Relaxed crystal structures

Ba2LaNbO6 (P21/c), relaxed in r2SCAN:
{"group": "P2_1/c", "cell": {"a": 6.164, "b": 6.096, "c": 10.536, "beta": 125.14}, "sites": [["Ba", "4e", 0.2586, 0.0093, 0.7519], ["La", "2a", 0, 0, 0], ["Nb", "2d", 0.5, 0, 0.5], ["O", "4e", 0.2021, 0.0062, 0.2736], ["O", "4e", 0.3025, 0.7193, 0.039], ["O", "4e", 0.326, 0.2574, 0.0396]]}

Ra2LuNbO6 (Fm-3m), relaxed in r2SCAN:
{"group": "Fm-3m", "cell": {"a": 8.471}, "sites": [["Ra", "8c", 0.25, 0.25, 0.25], ["Lu", "4a", 0, 0, 0], ["Nb", "4b", 0.5, 0.5, 0.5], ["O", "24e", 0.2627, 0, 0]]}

Ra2CmNbO6 (Fm-3m), relaxed in r2SCAN:
{"group": "Fm-3m", "cell": {"a": 8.66}, "sites": [["Ra", "8c", 0.25, 0.25, 0.25], ["Cm", "4a", 0, 0, 0], ["Nb", "4b", 0.5, 0.5, 0.5], ["O", "24e", 0.2686, 0, 0]]}

Ra2AcNbO6 (C2/m), relaxed in r2SCAN:
{"group": "I2/m", "cell": {"a": 6.315, "b": 6.232, "c": 8.822, "beta": 90.67}, "sites": [["Ra", "4i", 0.5053, 0, 0.2477], ["Ac", "2a", 0, 0, 0], ["Nb", "2c", 0, 0, 0.5], ["O", "4i", 0.0624, 0, 0.2772], ["O", "8j", 0.2787, 0.2727, -0.0345]]}

Ba2AcNbO6 (P21/c), relaxed in r2SCAN:
{"group": "P2_1/c", "cell": {"a": 6.211, "b": 6.185, "c": 10.639, "beta": 124.84}, "sites": [["Ba", "4e", 0.2606, 0.023, 0.7517], ["Ac", "2a", 0, 0, 0], ["Nb", "2d", 0.5, 0, 0.5], ["O", "4e", 0.1973, 0.0181, 0.2783], ["O", "4e", 0.296, 0.7004, 0.0433], ["O", "4e", 0.3523, 0.2467, 0.0464]]}

Ra2AlNbO6 (Fm-3m), relaxed in r2SCAN:
{"group": "Fm-3m", "cell": {"a": 8.097}, "sites": [["Ra", "8c", 0.25, 0.25, 0.25], ["Al", "4a", 0, 0, 0], ["Nb", "4b", 0.5, 0.5, 0.5], ["O", "24e", 0.249, 0, 0]]}

Ba2YbNbO6 (Fm-3m), relaxed in r2SCAN:
{"group": "Fm-3m", "cell": {"a": 8.4}, "sites": [["Ba", "8c", 0.25, 0.25, 0.25], ["Yb", "4a", 0, 0, 0], ["Nb", "4b", 0.5, 0.5, 0.5], ["O", "24e", 0.2624, 0, 0]]}

Ba2AcNbO6 (R-3), relaxed in r2SCAN:
{"group": "R-3", "cell": {"a": 6.256, "c": 14.855}, "sites": [["Ba", "6c", 0, 0, 0.2554], ["Ac", "3a", 0, 0, 0], ["Nb", "3b", 0, 0, 0.5], ["O", "18f", 0.2606, 0.3758, 0.0887]]}

Ba2AcNbO6 (P21), relaxed in r2SCAN:
{"group": "P2_1", "cell": {"a": 6.018, "b": 6.33, "c": 8.857, "beta": 89.76}, "sites": [["Ba", "2a", 0.7431, 0, 0.7598], ["Nb", "2a", 0.7567, -0.0055, 0.2599], ["Ac", "2a", 0.2608, 0.0509, 0.4959], ["Ba", "2a", 0.2382, 0.958, 0.0071], ["O", "2a", 0.6607, 0.0501, 0.0516], ["O", "2a", 0.8683, 0.9345, 0.4786], ["O", "2a", 0.9578, 0.6438, 0.7671], ["O", "2a", 0.5131, 0.3236, 0.6801], ["O", "2a", 0.1025, 0.2189, 0.7999], ["O", "2a", 0.4117, 0.7509, 0.6649]]}
